Relaxed structures from a DFT study of Sn on Ga's site at the threading mixed (a+c) dislocation in GaN (P63mc)

They can include metastable forms and reference structures, such as a clean host or a free molecule. Learned potentials proposed many of the starting structures, and made any amorphous part.

The defect in the dipole's cell (Ga335N336Sn, charge -1), relaxed in r2SCAN:
672
Lattice="19.2073 -19.3712 2.4399 18.9034 19.3712 -3.2153 0 0 10.3674" pbc="T T T"
N 21.718 9.212 -1.764
N 16.975 12.001 -1.841
N 23.355 11.988 -1.773
N 20.193 11.98 -1.729
Ga 13.666 10.196 -1.599
N 15.668 14.833 -1.638
N 18.829 14.763 -1.589
N 21.977 14.756 -1.599
Ga 28.043 7.44 -1.496
Ga 26.455 10.155 -1.359
N 20.68 17.54 -1.378
Ga 16.896 10.126 -1.272
Ga 15.356 12.946 -1.272
N 17.518 17.587 -1.347
Ga 24.916 7.416 -1.194
Ga 23.307 10.152 -1.165
Ga 24.953 12.91 -1.166
Ga 26.623 4.704 -1.122
Ga 18.547 7.357 -1.143
Ga 21.76 7.385 -1.081
Ga 20.123 10.13 -1.133
Ga 18.599 12.895 -1.086
Ga 21.796 12.902 -1.06
Ga 20.332 4.617 -0.919
Ga 23.511 4.643 -0.941
Ga 17.305 15.708 -0.876
Ga 20.432 15.675 -0.881
Ga 28.599 2.064 -0.792
Ga 25.456 1.904 -0.707
Ga 35.397 1.037 -0.559
Ga 32.218 1.261 -0.568
Ga 19.133 1.831 -0.636
Ga 22.294 1.867 -0.647
Ga 19.14 18.465 -0.647
Ga 30.352 -0.56 -0.483
Ga 24.201 -0.89 -0.355
Ga 27.352 -0.825 -0.378
N 7.086 4.634 -0.285
N 32.57 4.788 -0.344
Ga 12.854 0.544 -0.131
Ga 34.175 3.796 -0.078
N 10.36 4.575 -0.125
N 8.853 7.378 -0.094
Ga 9.895 0.844 0.033
N 10.504 10.174 0.024
Ga 29.381 -3.595 0.088
Ga 3.597 0.924 0.08
Ga 6.753 0.914 0.052
N 12.119 7.323 0.188
Ga 16.778 -3.796 0.31
Ga 5.454 3.695 0.27
Ga 8.664 3.666 0.327
N 29.557 4.789 0.284
N 13.725 4.413 0.394
Ga 7.207 6.463 0.437
N 27.982 7.463 0.444
N 13.719 10.19 0.377
Ga 31.218 -6.272 0.527
Ga 11.934 3.582 0.549
Ga 10.429 6.417 0.615
N 15.328 7.296 0.576
N 26.41 10.178 0.585
N 12.203 -4.777 0.73
Ga 31.194 4.071 0.742
N 16.921 10.135 0.695
N 15.386 12.985 0.695
Ga 15.391 -6.588 0.834
N 26.598 4.681 0.82
N 18.566 7.338 0.821
N 24.895 7.413 0.752
Ga 12.076 9.214 0.816
N 20.122 10.137 0.824
N 23.285 10.164 0.785
N 24.905 12.943 0.783
N 10.645 -7.444 0.894
N 17.123 4.514 0.917
Ga 29.607 6.594 0.9
N 21.762 7.375 0.873
N 18.587 12.923 0.874
N 21.765 12.928 0.893
N 20.358 4.586 1.041
N 23.522 4.62 1.01
Ga 13.674 6.301 0.998
Ga 13.68 12.08 1.006
Ga 13.84 -9.273 1.082
N 33.592 -1.549 1.15
Ga 28.02 9.265 1.073
N 17.176 15.738 1.071
N 20.364 15.711 1.072
N 7.56 -7.395 1.25
Ga 13.842 -4.061 1.188
N 28.649 1.993 1.16
Ga 15.268 9.194 1.171
Ga 12.276 -6.588 1.342
N 9.239 -4.672 1.278
N 16.005 1.646 1.341
N 19.159 1.787 1.323
N 22.323 1.836 1.31
N 25.489 1.869 1.251
Ga 26.504 6.523 1.322
N 19.078 18.503 1.306
N 30.329 -0.558 1.446
N 35.4 1.079 1.402
N 32.246 1.343 1.374
Ga 28.198 3.821 1.415
Ga 16.947 6.412 1.394
Ga 18.507 9.208 1.41
Ga 24.883 9.243 1.353
Ga 16.933 11.993 1.381
Ga 10.692 -9.246 1.511
N 6.189 -4.614 1.516
Ga 33.552 -3.387 1.516
Ga 20.186 6.455 1.547
Ga 23.371 6.476 1.522
Ga 21.719 9.224 1.466
Ga 20.167 11.978 1.497
Ga 23.351 11.988 1.461
Ga 15.465 14.808 1.543
N 11.211 -1.989 1.566
N 21.062 -0.96 1.64
N 24.221 -0.923 1.599
N 27.366 -0.863 1.572
Ga 15.595 3.522 1.571
Ga 18.745 14.747 1.635
Ga 21.935 14.745 1.631
N 8.079 -1.853 1.696
N 14.76 -1.363 1.698
N 17.89 -1.051 1.71
Ga 18.803 3.66 1.734
Ga 25.136 3.726 1.677
Ga 9.171 -6.509 1.792
N 4.929 -1.833 1.787
N 12.834 0.571 1.798
Ga 21.992 3.7 1.76
Ga 20.635 17.519 1.849
Ga 10.84 -3.825 1.857
N 22.99 -3.709 1.905
N 26.179 -3.674 1.912
Ga 35.242 -0.784 1.867
N 34.146 3.877 1.856
Ga 17.466 17.547 1.884
N 19.846 -3.746 2
Ga 32.138 -0.575 1.97
N 3.618 0.945 2.035
N 6.775 0.939 2.006
N 9.908 0.881 1.984
Ga 23.96 0.948 2.024
Ga 27.15 1.018 1.969
Ga 30.354 1.436 2.038
N 23.081 -14.725 2.132
N 24.787 -6.466 2.118
N 29.452 -3.587 2.052
Ga 17.662 0.838 2.091
Ga 20.796 0.915 2.061
N 19.92 -14.706 2.215
N 24.823 -11.977 2.235
N 23.254 -9.23 2.235
N 21.6 -6.488 2.163
N 28.021 -6.423 2.22
N 16.756 -3.879 2.245
Ga 7.788 -3.71 2.15
Ga 14.655 0.583 2.241
Ga 33.858 2.025 2.18
N 5.475 3.715 2.227
N 21.63 -11.978 2.27
N 26.468 -9.215 2.27
Ga 4.67 -3.692 2.284
Ga 25.861 -1.797 2.328
Ga 29.045 -1.695 2.298
N 8.693 3.697 2.289
N 16.792 -14.647 2.418
N 18.474 -11.965 2.445
N 20.082 -9.247 2.352
N 18.459 -6.537 2.363
Ga 19.54 -1.88 2.421
Ga 22.696 -1.839 2.352
Ga 12.882 -1.396 2.404
Ga 9.72 -1.002 2.391
N 7.219 6.471 2.396
N 31.321 -6.334 2.508
Ga 16.385 -2.032 2.525
Ga 3.386 -0.92 2.526
Ga 6.546 -0.929 2.469
N 11.967 3.599 2.506
Ga 19.645 -18.435 2.575
N 16.929 -9.255 2.624
Ga 24.623 -4.591 2.613
N 31.071 3.766 2.557
N 10.464 6.426 2.582
Ga 21.491 -15.677 2.747
Ga 21.462 -4.623 2.661
Ga 27.856 -4.523 2.688
Ga 11.571 1.706 2.71
Ga 8.399 1.819 2.729
Ga 5.231 1.85 2.728
N 15.333 -11.934 2.772
Ga 23.217 -7.375 2.81
Ga 26.418 -7.339 2.835
N 15.331 -6.559 2.772
Ga 18.372 -4.683 2.845
Ga 2.071 1.853 2.768
N 29.544 6.534 2.838
N 12.115 9.193 2.79
Ga 18.36 -15.65 2.875
Ga 23.223 -12.908 2.851
Ga 21.689 -10.152 2.928
Ga 24.862 -10.132 2.882
Ga 20.074 -7.411 2.937
Ga 7.102 4.607 2.937
Ga 32.674 4.688 2.903
Ga 20.067 -12.909 2.955
Ga 28.07 -10.125 2.987
N 13.782 -9.241 3.022
Ga 29.66 -7.29 3.021
N 13.722 -3.777 3.005
N 13.739 6.302 2.977
N 27.971 9.236 3.013
N 13.713 12.09 2.98
Ga 18.546 -10.161 3.123
Ga 31.177 -4.469 3.148
Ga 10.365 4.535 3.088
Ga 8.837 7.36 3.123
N 15.306 9.188 3.144
Ga 16.939 -12.879 3.201
N 12.201 -11.898 3.218
Ga 16.959 -7.44 3.234
Ga 10.452 10.153 3.239
N 12.212 -6.529 3.281
Ga 15.311 -4.721 3.327
N 33.131 -3.535 3.347
N 26.448 6.48 3.266
N 24.856 9.226 3.299
N 16.959 12.019 3.349
N 28.1 3.732 3.354
N 16.977 6.39 3.361
Ga 12.08 7.307 3.399
N 18.525 9.206 3.372
N 21.715 9.214 3.419
N 23.351 11.99 3.411
Ga 15.409 -10.143 3.46
N 10.635 -9.211 3.452
N 15.539 3.527 3.511
Ga 29.7 4.736 3.53
N 20.178 6.432 3.504
N 23.338 6.446 3.473
N 20.185 11.987 3.454
N 15.544 14.905 3.511
Ga 13.829 -12.802 3.62
N 25.067 3.677 3.624
Ga 13.76 4.43 3.629
Ga 13.666 10.199 3.587
N 18.79 14.774 3.588
N 21.963 14.76 3.583
Ga 13.836 -7.448 3.677
N 9.109 -6.466 3.735
N 18.762 3.628 3.692
N 21.941 3.659 3.714
Ga 28.042 7.44 3.688
N 10.74 -3.739 3.792
N 35.138 -0.806 3.806
Ga 15.292 7.311 3.786
Ga 26.455 10.156 3.825
N 20.669 17.543 3.803
N 17.504 17.595 3.838
Ga 12.263 -10.112 3.883
N 32.104 -0.591 3.9
N 27.075 0.97 3.928
Ga 16.889 10.137 3.912
Ga 15.34 12.998 3.905
Ga 12.352 -4.73 3.977
N 17.612 0.795 4.041
N 20.738 0.866 4.014
N 23.89 0.9 3.979
N 30.29 1.322 3.978
Ga 18.544 7.361 4.041
Ga 24.915 7.417 3.99
Ga 20.119 10.134 4.049
Ga 23.306 10.153 4.018
Ga 24.951 12.911 4.018
Ga 10.71 -7.422 4.139
N 7.716 -3.66 4.095
N 33.846 2.088 4.127
Ga 17.079 4.568 4.129
Ga 26.622 4.705 4.061
Ga 21.758 7.387 4.102
Ga 18.591 12.906 4.099
Ga 21.791 12.905 4.123
N 4.607 -3.651 4.234
N 14.616 0.553 4.174
Ga 23.509 4.644 4.242
N 22.631 -1.888 4.306
N 25.788 -1.846 4.282
N 28.941 -1.761 4.254
N 12.826 -1.322 4.338
Ga 20.33 4.618 4.264
Ga 17.236 15.716 4.287
Ga 20.412 15.678 4.297
N 19.481 -1.935 4.375
Ga 33.479 -1.753 4.365
N 6.485 -0.883 4.424
N 9.659 -0.95 4.35
Ga 28.593 2.065 4.391
N 19.661 -18.408 4.532
Ga 7.583 -7.393 4.491
Ga 9.265 -4.695 4.523
N 16.378 -2.112 4.475
N 3.327 -0.878 4.479
Ga 19.131 1.831 4.547
Ga 22.29 1.868 4.537
Ga 25.45 1.906 4.475
Ga 19.13 18.465 4.54
N 21.391 -4.669 4.611
N 24.544 -4.635 4.566
N 27.718 -4.582 4.635
Ga 35.354 0.987 4.623
Ga 32.205 1.244 4.619
Ga 15.982 1.724 4.562
N 21.503 -15.657 4.7
Ga 30.315 -0.561 4.712
N 11.506 1.788 4.668
N 2.018 1.892 4.721
N 5.185 1.889 4.682
N 8.358 1.865 4.684
N 18.357 -15.621 4.824
N 23.224 -12.897 4.804
N 24.853 -10.139 4.838
N 23.18 -7.4 4.763
N 26.391 -7.372 4.796
N 18.285 -4.743 4.789
Ga 6.173 -4.627 4.753
Ga 11.157 -2.073 4.8
Ga 24.189 -0.888 4.827
Ga 27.328 -0.821 4.799
N 32.571 4.781 4.839
N 20.053 -12.897 4.903
N 21.664 -10.156 4.878
N 28.072 -10.154 4.949
N 20.02 -7.435 4.884
Ga 8.044 -1.884 4.923
Ga 14.73 -1.279 4.936
Ga 17.869 -0.989 4.933
Ga 21.035 -0.921 4.867
N 7.082 4.629 4.898
N 29.629 -7.388 4.985
N 30.827 -4.611 4.951
Ga 4.893 -1.853 5.016
N 16.907 -12.857 5.141
N 18.505 -10.163 5.067
Ga 22.951 -3.679 5.134
Ga 26.104 -3.645 5.134
Ga 12.853 0.543 5.053
Ga 34.172 3.781 5.105
N 10.359 4.573 5.059
N 8.848 7.367 5.089
N 16.886 -7.473 5.176
Ga 19.829 -3.707 5.234
Ga 29.287 -3.587 5.236
Ga 9.893 0.843 5.217
Ga 6.749 0.913 5.236
N 10.487 10.146 5.21
Ga 18.132 -17.478 5.301
Ga 24.765 -6.441 5.344
N 15.188 -4.814 5.264
Ga 3.588 0.922 5.264
Ga 23.113 -14.753 5.362
N 15.351 -10.161 5.4
Ga 21.598 -6.464 5.395
Ga 27.98 -6.398 5.43
N 12.12 7.319 5.373
Ga 19.966 -14.746 5.452
Ga 21.658 -11.99 5.504
Ga 24.831 -11.986 5.462
Ga 23.259 -9.221 5.465
Ga 26.452 -9.209 5.491
Ga 16.776 -3.796 5.494
Ga 5.45 3.693 5.454
Ga 8.662 3.665 5.51
N 29.559 4.787 5.468
N 13.762 -12.84 5.559
Ga 20.108 -9.24 5.589
N 13.759 -7.484 5.617
Ga 18.48 -6.51 5.604
N 13.725 4.411 5.578
Ga 7.202 6.457 5.622
N 27.983 7.462 5.628
N 13.727 10.185 5.563
Ga 16.863 -14.701 5.659
Ga 18.524 -11.985 5.685
Ga 31.177 -6.342 5.715
Ga 11.933 3.581 5.733
N 12.2 -10.141 5.823
Ga 10.428 6.415 5.799
N 15.33 7.294 5.76
N 26.412 10.177 5.769
Ga 16.977 -9.267 5.866
N 12.202 -4.776 5.914
Ga 31.194 4.065 5.926
N 24.896 7.411 5.936
N 16.924 10.133 5.878
N 15.404 13.012 5.878
Ga 15.399 -11.972 6.014
Ga 15.39 -6.588 6.018
N 26.597 4.681 6.003
N 18.566 7.337 6.004
Ga 12.076 9.213 5.997
N 20.126 10.131 6.006
N 23.287 10.161 5.968
N 24.91 12.942 5.966
N 10.644 -7.443 6.078
N 17.123 4.513 6.1
Ga 29.608 6.593 6.083
N 21.763 7.373 6.056
N 18.605 12.918 6.06
N 21.774 12.925 6.077
N 20.358 4.586 6.224
N 23.521 4.621 6.193
Ga 13.674 6.3 6.182
Ga 13.692 12.079 6.193
N 17.324 15.749 6.24
Ga 13.84 -9.273 6.266
N 33.559 -1.597 6.311
N 28.645 1.994 6.343
Ga 28.022 9.264 6.256
N 20.419 15.715 6.25
N 7.559 -7.394 6.434
Ga 13.841 -4.061 6.372
N 25.482 1.874 6.433
Ga 15.272 9.191 6.355
Ga 12.27 -11.938 6.461
Ga 12.275 -6.587 6.525
N 9.237 -4.672 6.462
N 16.004 1.646 6.524
N 19.157 1.787 6.506
N 22.319 1.837 6.494
Ga 26.505 6.523 6.506
Ga 24.885 9.241 6.536
N 19.116 18.514 6.492
N 30.314 -0.556 6.64
N 35.386 1.073 6.573
N 32.238 1.344 6.555
Ga 28.199 3.823 6.599
Ga 16.948 6.411 6.578
Ga 18.51 9.206 6.592
Ga 21.722 9.221 6.649
Ga 16.941 11.992 6.555
Ga 23.357 11.984 6.644
Ga 10.692 -9.246 6.695
N 6.184 -4.613 6.699
N 11.209 -1.988 6.749
N 27.334 -0.845 6.749
Ga 20.187 6.454 6.73
Ga 23.372 6.476 6.706
Ga 20.178 11.969 6.68
N 21.056 -0.96 6.824
N 24.209 -0.921 6.782
Ga 15.594 3.522 6.754
Ga 18.825 14.743 6.814
Ga 21.967 14.741 6.814
Ga 15.663 14.837 6.765
Ga 33.353 -3.416 6.91
N 8.076 -1.852 6.879
N 14.758 -1.363 6.881
N 17.887 -1.051 6.894
Ga 18.802 3.66 6.918
Ga 21.991 3.7 6.944
Ga 25.134 3.729 6.861
Ga 9.17 -6.509 6.976
Ga 10.838 -3.824 7.04
N 4.925 -1.832 6.97
Ga 35.205 -0.802 7.035
N 12.833 0.571 6.982
N 34.145 3.875 7.038
Ga 20.66 17.52 7.032
N 22.971 -3.709 7.088
N 26.129 -3.674 7.095
Ga 32.135 -0.587 7.146
Ga 17.504 17.559 7.051
N 19.839 -3.746 7.184
N 29.257 -3.54 7.18
N 3.614 0.946 7.218
N 6.773 0.939 7.189
N 9.907 0.882 7.168
Ga 20.793 0.915 7.245
Ga 23.955 0.95 7.208
Ga 27.14 1.031 7.154
Ga 30.353 1.437 7.225
N 18.069 -17.447 7.25
N 23.076 -14.729 7.316
N 21.596 -6.49 7.347
N 24.776 -6.468 7.302
Ga 7.785 -3.71 7.333
Ga 17.66 0.837 7.275
N 19.91 -14.717 7.4
N 24.819 -11.982 7.419
N 23.25 -9.234 7.419
N 28.006 -6.424 7.403
N 16.753 -3.88 7.429
Ga 14.654 0.583 7.425
Ga 33.856 2.021 7.365
N 5.474 3.716 7.411
N 21.626 -11.983 7.454
N 20.08 -9.25 7.536
N 26.462 -9.222 7.453
N 18.456 -6.538 7.547
Ga 4.663 -3.691 7.465
Ga 22.688 -1.838 7.537
Ga 25.844 -1.795 7.512
Ga 28.992 -1.66 7.481
N 8.692 3.698 7.473
N 16.787 -14.656 7.601
N 18.471 -11.969 7.629
Ga 19.536 -1.88 7.606
Ga 12.881 -1.395 7.587
Ga 9.719 -1.001 7.575
N 7.222 6.475 7.581
N 31.275 -6.454 7.699
Ga 16.383 -2.033 7.709
Ga 3.381 -0.919 7.708
Ga 6.544 -0.929 7.652
N 11.966 3.6 7.69
N 31.072 3.768 7.742
Ga 19.63 -18.444 7.761
N 16.929 -9.258 7.808
Ga 21.451 -4.625 7.846
Ga 24.595 -4.594 7.799
N 10.464 6.429 7.765
Ga 21.485 -15.682 7.931
Ga 27.781 -4.527 7.879
Ga 11.57 1.706 7.894
Ga 8.398 1.82 7.912
Ga 5.229 1.851 7.911
Ga 23.219 -12.911 8.035
N 15.333 -11.937 7.955
Ga 23.211 -7.38 7.994
Ga 26.407 -7.347 8.014
N 15.331 -6.56 7.956
Ga 18.367 -4.684 8.03
Sn 31.224 -4.314 8.024
Ga 2.068 1.853 7.952
N 29.544 6.534 8.021
N 12.116 9.198 7.971
Ga 18.347 -15.668 8.058
Ga 20.062 -12.917 8.139
Ga 21.685 -10.157 8.112
Ga 24.857 -10.136 8.066
Ga 20.071 -7.413 8.121
Ga 7.103 4.609 8.121
Ga 32.675 4.688 8.086
Ga 28.06 -10.141 8.173
N 13.782 -9.243 8.205
Ga 29.63 -7.33 8.221
N 13.723 -3.777 8.189
N 13.738 6.303 8.16
N 27.972 9.236 8.197
N 13.727 12.091 8.167
Ga 18.544 -10.164 8.307
Ga 10.365 4.537 8.272
Ga 8.84 7.368 8.309
N 15.308 9.186 8.328
Ga 16.937 -12.886 8.384
N 12.202 -11.9 8.402
Ga 16.958 -7.442 8.418
N 26.45 6.479 8.45
Ga 10.464 10.174 8.425
N 12.213 -6.53 8.464
Ga 15.31 -4.723 8.511
N 28.101 3.732 8.537
N 16.977 6.389 8.545
N 24.857 9.225 8.483
Ga 15.409 -10.146 8.643
N 10.636 -9.212 8.636
Ga 12.079 7.31 8.582
N 18.53 9.2 8.555
N 15.538 3.527 8.695
Ga 29.7 4.737 8.714
N 20.18 6.43 8.688
N 23.339 6.444 8.656
Ga 13.83 -12.807 8.803
N 33.582 -3.312 8.797
N 25.069 3.676 8.808
Ga 13.76 4.43 8.813
Ga 13.836 -7.449 8.861
N 9.111 -6.467 8.918
N 18.763 3.628 8.876
N 21.943 3.658 8.898
N 10.743 -3.739 8.975
N 35.24 -0.704 8.981
Ga 15.292 7.309 8.97
Ga 12.264 -10.114 9.067
N 32.151 -0.565 9.08
N 27.082 0.969 9.114
Ga 12.354 -4.731 9.16
N 17.613 0.795 9.225
N 20.741 0.866 9.199
N 23.895 0.899 9.164
N 30.299 1.328 9.164
Ga 10.712 -7.423 9.322
N 7.724 -3.66 9.278
N 33.861 2.107 9.316
Ga 17.079 4.566 9.313
N 4.627 -3.65 9.415
N 28.973 -1.758 9.441
N 14.617 0.553 9.358
N 22.64 -1.888 9.491
N 25.807 -1.844 9.469
N 12.828 -1.322 9.522
N 9.663 -0.949 9.534
N 19.485 -1.935 9.56
Ga 33.621 -1.625 9.566
N 6.493 -0.881 9.607
N 19.656 -18.408 9.716
Ga 7.587 -7.395 9.675
Ga 9.271 -4.696 9.706
N 16.381 -2.112 9.659
N 3.344 -0.875 9.661
Ga 15.983 1.724 9.746
N 21.399 -4.667 9.797
N 24.567 -4.63 9.756
N 27.781 -4.569 9.843
N 21.502 -15.657 9.883
N 23.184 -7.397 9.947
Ga 6.186 -4.629 9.936
N 11.508 1.789 9.852
N 2.031 1.898 9.904
N 5.191 1.892 9.865
N 8.361 1.867 9.868
N 18.354 -15.624 10.004
N 23.225 -12.896 9.988
N 24.856 -10.136 10.022
N 26.398 -7.367 9.977
N 18.289 -4.743 9.973
Ga 11.16 -2.073 9.984
N 20.053 -12.897 10.086
N 21.666 -10.155 10.062
N 28.079 -10.142 10.137
N 20.022 -7.434 10.067
N 31.01 -4.501 10.096
Ga 8.049 -1.884 10.107
Ga 14.732 -1.279 10.12
Ga 17.872 -0.989 10.116
Ga 21.041 -0.922 10.052
N 29.652 -7.349 10.188
Ga 4.905 -1.853 10.199
N 16.907 -12.859 10.325
N 18.506 -10.163 10.25
Ga 22.964 -3.678 10.319
Ga 26.136 -3.641 10.324
N 16.887 -7.473 10.36
N 15.19 -4.814 10.448
Ga 19.834 -3.707 10.418
Ga 18.121 -17.483 10.478
Ga 23.113 -14.752 10.546
Ga 24.77 -6.44 10.528
Ga 19.964 -14.747 10.634
Ga 24.832 -11.984 10.646
N 15.352 -10.161 10.584
Ga 23.261 -9.22 10.65
Ga 21.601 -6.463 10.579
Ga 27.984 -6.398 10.623
N 13.763 -12.84 10.742
Ga 21.658 -11.99 10.687
Ga 26.455 -9.205 10.677
Ga 16.862 -14.703 10.842
Ga 20.109 -9.239 10.773
N 13.76 -7.484 10.8
Ga 18.481 -6.51 10.788
Ga 18.524 -11.985 10.868
N 12.201 -10.141 11.006
Ga 16.978 -9.267 11.049
Ga 15.4 -11.972 11.197
Ga 12.271 -11.938 11.645
N 18.101 -17.413 12.431
